Relaxed structures: Im-3m K(100) on Fd-3m Ge(100)

5 cells of K(100) on 8 of Ge(100), with [012] along [001]; the film is strained by −4.6% and −4.6% in the plane and +9.1% along its normal. The learned potential PET-MAD placed the film on the substrate, for up to three pairs of terminations. DFT then relaxed up to 6 Å on each side of the interface, with the rest of the substrate held and the rest of the film rigid, and the same atoms of each slab alone.

The interface (Ge128H16K25), relaxed in r2SCAN+rVV10:
169
Lattice="8.0016 8.0016 0 -8.0016 8.0016 0 0 0 48" pbc="T T F"
H -1.188 2.007 6.997
H 1.194 2.016 6.992
H -5.189 6.008 6.997
H -2.807 6.016 6.992
H -1.188 6.008 6.997
H 1.194 6.016 6.992
H 2.812 6.008 6.997
H 5.195 6.016 6.992
H -5.189 10.009 6.997
H -2.807 10.017 6.992
H -1.188 10.009 6.997
H 1.194 10.017 6.992
H 2.812 10.009 6.997
H 5.195 10.017 6.992
H -1.188 14.01 6.997
H 1.194 14.018 6.992
Ge 0.005 2.009 7.937
Ge -3.996 6.01 7.937
Ge 0.005 6.01 7.937
Ge 4.006 6.01 7.937
Ge -3.996 10.011 7.937
Ge 0.005 10.011 7.937
Ge 4.006 10.011 7.937
Ge 0.005 14.011 7.937
Ge 0.003 0.008 9.314
Ge -3.997 4.009 9.314
Ge 0.003 4.009 9.314
Ge 4.004 4.009 9.314
Ge -3.997 8.01 9.314
Ge 0.003 8.01 9.314
Ge 4.004 8.01 9.314
Ge 0.003 12.011 9.314
Ge -1.997 4.005 10.723
Ge 2.004 4.005 10.723
Ge -5.998 8.006 10.723
Ge -1.997 8.006 10.723
Ge 2.004 8.006 10.723
Ge 6.004 8.006 10.723
Ge -1.997 12.007 10.723
Ge 2.004 12.007 10.723
Ge -2 2.005 12.144
Ge 2.001 2.005 12.144
Ge -6 6.005 12.144
Ge -2 6.005 12.144
Ge 2.001 6.005 12.144
Ge 6.002 6.005 12.144
Ge -1.999 10.006 12.144
Ge 2.001 10.006 12.144
Ge 0 2 13.561
Ge -4.001 6.001 13.561
Ge 0 6.001 13.561
Ge 4.001 6.001 13.561
Ge -4.001 10.002 13.561
Ge 0 10.002 13.561
Ge 4.001 10.002 13.561
Ge 0 14.003 13.561
Ge 0 0 14.975
Ge -4.001 4.001 14.975
Ge 0 4.001 14.975
Ge 4.001 4.001 14.975
Ge -4.001 8.002 14.975
Ge 0 8.002 14.975
Ge 4.001 8.002 14.975
Ge 0 12.002 14.975
Ge -2 4.001 16.39
Ge 2 4.001 16.39
Ge -6.001 8.002 16.39
Ge -2 8.002 16.39
Ge 2 8.002 16.39
Ge 6.001 8.002 16.39
Ge -2 12.002 16.39
Ge 2 12.002 16.39
Ge -2 2 17.804
Ge 2 2 17.804
Ge -6.001 6.001 17.804
Ge -2 6.001 17.804
Ge 2 6.001 17.804
Ge 6.001 6.001 17.804
Ge -2 10.002 17.804
Ge 2 10.002 17.804
Ge 0 2 19.219
Ge -4.001 6.001 19.219
Ge 0 6.001 19.219
Ge 4.001 6.001 19.219
Ge -4.001 10.002 19.219
Ge 0 10.002 19.219
Ge 4.001 10.002 19.219
Ge 0 14.003 19.219
Ge 0 0 20.633
Ge -4.001 4.001 20.633
Ge 0 4.001 20.633
Ge 4.001 4.001 20.633
Ge -4.001 8.002 20.633
Ge 0 8.002 20.633
Ge 4.001 8.002 20.633
Ge 0 12.002 20.633
Ge -2 4.001 22.048
Ge 2 4.001 22.048
Ge -6.001 8.002 22.048
Ge -2 8.002 22.048
Ge 2 8.002 22.048
Ge 6.001 8.002 22.048
Ge -2 12.002 22.048
Ge 2 12.002 22.048
Ge -2 2 23.462
Ge 2 2 23.462
Ge -6.001 6.001 23.462
Ge -2 6.001 23.462
Ge 2 6.001 23.462
Ge 6.001 6.001 23.462
Ge -2 10.002 23.462
Ge 2 10.002 23.462
Ge 0 5.999 24.819
Ge -4.001 10.004 24.82
Ge 4.002 10 24.822
Ge -0.002 14.005 24.823
Ge -0.001 2.003 24.933
Ge -4.003 6.006 24.932
Ge 4.003 6.001 24.933
Ge 0 9.997 24.932
Ge -0.02 4.082 26.295
Ge -0.017 7.916 26.291
Ge -3.991 8.086 26.291
Ge 3.994 8.077 26.294
Ge -3.981 11.924 26.293
Ge 3.985 11.927 26.285
Ge 0.01 12.076 26.286
Ge 0.01 15.931 26.291
Ge -2.037 4.017 27.729
Ge 2.003 4.004 27.703
Ge -5.986 8.014 27.723
Ge -2.005 7.996 27.742
Ge 1.979 7.993 27.718
Ge 6.007 8.006 27.717
Ge -1.97 11.985 27.73
Ge 1.997 12.002 27.73
Ge -1.374 2.034 29.147
Ge 1.335 2.002 29.145
Ge -5.375 6.005 29.12
Ge -2.674 6.032 29.145
Ge 2.677 6.014 29.14
Ge 5.388 5.98 29.144
Ge -1.351 9.962 29.143
Ge 1.355 9.999 29.117
K 0.021 4.697 30.223
K 3.984 8.592 30.282
K -4.032 11.361 30.263
K 0.021 15.457 30.348
K 0.04 12.22 30.896
K 3.922 11.821 30.965
K 0.075 7.941 31.228
K -4.07 8.134 31.161
K -0.616 2.207 32.675
K 4.617 5.923 32.671
K 2.031 4.032 35.46
K -2.77 5.632 35.46
K 3.632 8.833 35.46
K -1.169 10.433 35.46
K 0.431 15.234 35.46
K -1.168 2.426 38.35
K 5.233 5.627 38.35
K 0.432 7.227 38.35
K -4.369 8.827 38.35
K 2.032 12.028 38.35
K 2.032 4.03 41.24
K -2.768 5.631 41.24
K 3.633 8.831 41.24
K -1.168 10.432 41.24
K 0.432 15.233 41.24

The strained slab of Im-3m K(100) alone (K25), relaxed in r2SCAN+rVV10:
25
Lattice="8.0016 8.0016 0 -8.0016 8.0016 0 0 0 25.6" pbc="T T F"
K 2.002 4.166 7.026
K -2.804 5.746 7.014
K 3.588 8.961 7.033
K -1.202 10.558 7.026
K 0.388 15.353 7.006
K -1.214 2.549 9.967
K 5.19 5.759 9.975
K 0.37 7.353 9.976
K -4.423 8.95 9.965
K 1.983 12.167 9.974
K 1.975 4.155 12.815
K -2.826 5.755 12.815
K 3.575 8.956 12.815
K -1.226 10.556 12.815
K 0.375 15.357 12.815
K -1.225 2.549 15.704
K 5.177 5.75 15.704
K 0.376 7.35 15.704
K -4.425 8.95 15.704
K 1.976 12.151 15.704
K 1.976 4.153 18.594
K -2.825 5.754 18.594
K 3.576 8.954 18.594
K -1.224 10.555 18.594
K 0.376 15.356 18.594
